Relaxed surfaces of IrOs2O6 (P42/mnm)

Miller indices refer to the conventional cell with roughly a = 4.5 Å, c = 9.6 Å. A slab's termination, or an adsorbate's site, needn't be the most stable one. Unless it was free, the lattice is the bulk crystal's, which may come from another functional.

A (110) slab (8 Ir, 48 O and 16 Os atoms), relaxed in r2SCAN:
72
Lattice="6.3346 0 0 0 9.545 0 0 0 26.3348" pbc="T T F"
O 0 0 7.226
O 0 3.127 7.199
O 0 6.418 7.199
Os 0 1.599 8.293
Os 0 7.945 8.293
Ir 3.167 0 8.446
O 1.964 1.618 8.352
O 4.371 1.618 8.352
Ir 0 4.772 8.377
O 1.984 4.772 8.395
O 4.351 4.772 8.395
O 1.964 7.926 8.352
O 4.371 7.926 8.352
Os 3.167 3.186 8.518
Os 3.167 6.359 8.518
O 0 0 9.578
O 0 3.129 9.615
O 0 6.415 9.615
O 3.167 0 10.407
O 3.167 3.17 10.396
O 3.167 6.375 10.396
Ir 0 0 11.559
O 1.221 1.601 11.564
Os 3.167 1.582 11.596
O 5.114 1.601 11.564
Os 0 3.182 11.551
O 1.184 4.773 11.573
Ir 3.167 4.773 11.628
O 5.151 4.773 11.573
Os 0 6.364 11.551
O 1.221 7.944 11.564
O 5.114 7.944 11.564
Os 3.167 7.964 11.596
O 3.167 0 12.794
O 3.167 3.153 12.845
O 3.167 6.393 12.845
O 0 0 13.54
O 0 3.153 13.49
O 0 6.393 13.49
Os 0 1.582 14.739
Ir 0 4.773 14.707
Os 0 7.964 14.739
Ir 3.167 0 14.776
O 1.946 1.601 14.771
O 4.388 1.601 14.771
Os 3.167 3.182 14.784
O 1.983 4.773 14.762
O 4.351 4.773 14.762
Os 3.167 6.364 14.784
O 1.946 7.944 14.771
O 4.388 7.944 14.771
O 0 0 15.928
O 0 3.17 15.939
O 0 6.375 15.939
O 3.167 3.129 16.72
O 3.167 6.415 16.72
O 3.167 0 16.756
Os 0 3.186 17.817
Os 0 6.359 17.817
Ir 0 0 17.889
O 1.184 4.772 17.94
O 5.151 4.772 17.94
O 1.204 1.618 17.983
Os 3.167 1.599 18.042
O 5.131 1.618 17.983
Ir 3.167 4.772 17.958
O 1.204 7.926 17.983
Os 3.167 7.945 18.042
O 5.131 7.926 17.983
O 3.167 0 19.108
O 3.167 3.127 19.136
O 3.167 6.418 19.136

A (103) slab (8 Ir, 48 O and 16 Os atoms), relaxed in r2SCAN:
72
Lattice="4.4792 0 0 0 16.4827 0 0 0 23.7824" pbc="T T F"
O 3.631 2.095 7.263
O 3.165 4.83 7.34
O 3.547 7.552 7.287
O 3.088 10.336 7.263
O 3.554 13.072 7.34
O 3.172 15.793 7.287
Ir 2.342 0.862 8.022
Os 4.372 3.567 8.027
Os 2.361 6.369 8.045
Ir 4.376 9.104 8.022
Os 2.347 11.808 8.027
Os 4.358 14.611 8.045
O 1.369 2.536 8.805
O 0.904 5.267 8.785
O 1.36 7.986 8.813
O 0.87 10.777 8.805
O 1.335 13.509 8.785
O 0.88 16.228 8.813
O 3.638 3.89 9.81
O 3.065 6.669 9.816
O 3.08 12.131 9.81
O 3.654 14.91 9.816
O 3.136 1.172 9.859
O 3.583 9.413 9.859
Os 0.026 0.032 10.581
Os 2.24 2.78 10.588
Ir 0.019 5.528 10.582
Os 2.213 8.273 10.581
Os 4.479 11.021 10.588
Ir 2.221 13.77 10.582
O 0.875 1.657 11.381
O 1.411 4.391 11.396
O 0.853 7.175 11.399
O 1.365 9.898 11.381
O 0.829 12.632 11.396
O 1.387 15.416 11.399
O 3.627 0.228 12.383
O 3.068 3.012 12.386
O 3.605 5.746 12.401
O 3.092 8.469 12.383
O 3.651 11.253 12.386
O 3.114 13.987 12.401
Ir 4.461 1.874 13.2
Os 2.239 4.623 13.194
Os 4.453 7.371 13.201
Ir 2.258 10.116 13.2
Os 0.001 12.864 13.194
Os 2.266 15.612 13.201
O 1.344 6.231 13.923
O 0.896 14.472 13.923
O 1.414 0.734 13.966
O 0.841 3.513 13.972
O 0.825 8.975 13.966
O 1.399 11.754 13.972
O 3.575 2.135 14.997
O 3.11 4.867 14.977
O 3.599 7.658 14.969
O 3.144 10.377 14.997
O 3.609 13.108 14.977
O 3.12 15.899 14.969
Os 2.118 1.033 15.737
Os 0.122 9.274 15.737
Os 0.108 3.836 15.755
Ir 2.137 6.54 15.76
Os 2.132 12.077 15.755
Ir 0.103 14.782 15.76
O 1.315 2.572 16.442
O 0.925 10.814 16.442
O 0.848 5.308 16.519
O 1.307 8.092 16.495
O 1.392 13.549 16.519
O 0.933 16.333 16.495

A (211) slab (12 Ir, 72 O and 24 Os atoms), relaxed in r2SCAN with the first 42 atoms held:
108
Lattice="10.0159 0 0 -4.0064 9.7529 0 0 0 26.3888" pbc="T T F"
O 1.377 1.209 11.111
Ir 8.013 1.234 11.234
Ir 1.002 6.111 11.234
O 2.843 9.337 11.184
O -0.84 2.885 11.284
O 4.632 1.26 11.357
O -2.617 7.854 11.726
O 2.879 6.239 11.846
Os 1.002 2.993 11.888
Os 4.006 7.869 11.888
O 5.17 9.496 11.943
O 0.614 7.921 12.043
O 7.399 4.712 12.385
O 2.843 3.137 12.485
Os 4.006 4.764 12.54
Os -3.005 9.64 12.54
O 5.134 6.394 12.582
O 0.614 4.779 12.702
O 7.387 1.62 13.071
O -1.164 9.748 13.145
Ir 4.006 1.646 13.194
O 5.17 3.296 13.244
Ir 7.011 6.522 13.194
O 0.626 1.672 13.317
O 3.393 8.266 13.686
Os 7.011 3.404 13.849
O -1.127 6.651 13.807
Os 0 8.281 13.849
O 5.17 0.154 13.904
O -3.393 8.332 14.003
O 3.393 5.124 14.346
O -1.164 3.548 14.446
Os 7.011 0.299 14.501
Os 0 5.175 14.501
O 1.127 6.805 14.542
O 6.623 5.19 14.663
O 3.381 2.031 15.032
O 8.852 0.407 15.105
Ir 0 2.057 15.155
O 1.164 3.708 15.205
Ir 3.005 6.934 15.155
O 6.635 2.083 15.278
O 9.509 0.311 7.279
O 3.402 8.073 7.275
O 7.215 1.509 7.5
O 1.028 5.519 7.565
O 5.667 7.035 7.868
Os 8.901 1.985 8.022
O 3.407 5.43 8.211
Os 2.114 6.919 8.172
O -1.417 7.159 8.232
Ir 2.395 9.473 8.213
O 0.841 2.449 8.448
Os 5.014 8.654 8.469
O 5.475 3.877 8.555
Os 1.977 4.143 8.636
O 8.47 3.624 8.872
O 5.193 0.903 9.096
Ir 5.089 5.686 9.245
Ir 1.942 0.923 9.283
O 3.115 2.574 9.283
O -3.186 8.943 9.272
O 8.828 0.785 9.498
O 1.212 7.384 9.748
Os -1.977 7.468 9.802
Os 4.969 2.671 9.902
O 6.895 5.868 9.964
O -0.903 9.145 9.972
O 4.57 7.514 10.074
O 1.369 4.309 10.423
Os 8.024 4.336 10.533
Os 0.996 9.243 10.508
O 6.802 2.72 10.601
O -0.881 5.981 10.612
O 4.603 4.401 10.747
O -0.585 8.71 15.636
O 4.889 7.068 15.698
Os 2.993 3.771 15.832
Os 6 8.703 15.791
O 1.145 0.571 15.875
O 2.605 8.747 15.936
O -0.622 5.574 16.291
O 4.851 3.958 16.45
O -2.876 7.204 16.384
Os 5.975 5.612 16.513
Os 2.984 0.715 16.581
O 2.585 5.604 16.626
O -0.543 2.508 17.021
Ir 6.039 2.438 17.098
Ir -1.086 7.396 17.127
O 4.853 0.802 17.24
O 2.64 2.444 17.22
O 7.162 4.127 17.194
O 5.274 9.102 17.586
O 7.211 0.915 17.813
Os 2.124 8.933 17.771
Os -0.991 4.43 17.882
O -1.481 9.218 17.879
O 5.357 6.204 18.115
O 0.633 7.689 18.174
Os 1.992 6.341 18.26
Os 9.009 1.277 18.42
O 0.78 4.828 18.402
O -1.597 6.045 18.541
Ir 4.163 7.764 18.538
O 8.587 3.029 19.115
O 0.197 0.843 19.505
O 3.122 6.386 19.633

A (102) slab (8 Ir, 48 O and 16 Os atoms, net moment 0.8 μB), relaxed in r2SCAN with the first 30 atoms held:
72
Lattice="4.4792 0 0 0 13.0905 0 0 0 27.8126" pbc="T T F"
O 0.867 5.658 11.388
Os 2.24 1.205 11.469
O 3.639 9.865 11.535
O 1.399 2.937 11.943
Os 0 11.597 12.008
O 3.107 7.143 12.089
O 0.867 0.252 12.457
Ir 2.24 8.907 12.555
O 3.612 4.471 12.653
O 1.372 10.671 13.021
Os 0 6.217 13.102
O 3.08 1.787 13.168
Os 2.24 3.519 13.641
O 0.84 7.949 13.576
O 3.612 12.156 13.722
O 1.372 5.265 14.09
Ir 0 0.829 14.188
O 3.107 9.484 14.286
O 0.867 2.593 14.654
Os 2.24 11.23 14.735
O 3.639 6.799 14.801
O 1.399 12.962 15.209
Os 0 8.531 15.274
O 3.107 4.078 15.355
O 0.867 10.277 15.723
Ir 2.24 5.842 15.821
O 3.612 1.406 15.919
O 1.372 7.605 16.287
Os 0 3.152 16.368
O 3.08 11.812 16.434
O 3.573 5.237 7.313
Ir 4.469 6.874 7.793
O 3.166 2.57 7.862
Os 2.373 4.211 8.249
O 0.813 8.619 8.194
O 3.628 12.977 8.334
O 1.408 5.944 8.709
Os 4.379 1.473 8.796
O 3.167 10.293 8.901
O 0.906 3.284 9.202
Ir 2.326 11.931 9.317
O 3.521 7.59 9.402
O 1.367 0.62 9.764
Os 4.437 9.303 9.761
O 3.078 4.865 9.933
O 0.869 10.992 10.304
Os 2.216 6.59 10.391
O 3.638 2.143 10.475
O 1.32 8.332 10.837
Ir 0.022 3.892 10.911
O 3.127 12.579 11.072
O 0.83 4.867 16.813
Os 2.257 0.462 16.916
O 3.585 9.087 16.987
O 1.368 2.175 17.318
Ir 4.467 10.86 17.437
O 3.146 6.427 17.561
O 0.853 12.614 17.892
O 3.614 3.763 18.048
Os 2.218 8.149 18.044
Os 0.127 5.486 18.51
O 1.295 9.831 18.501
O 3.143 1.051 18.617
O 0.938 7.104 18.923
Ir 2.172 2.834 19.06
O 3.674 11.497 19.158
O 1.317 4.481 19.482
Os 0.131 0.193 19.596
O 2.993 8.854 19.708
Os 2.291 10.564 20.026
O 0.882 1.784 20.056
O 1.373 12.135 20.413
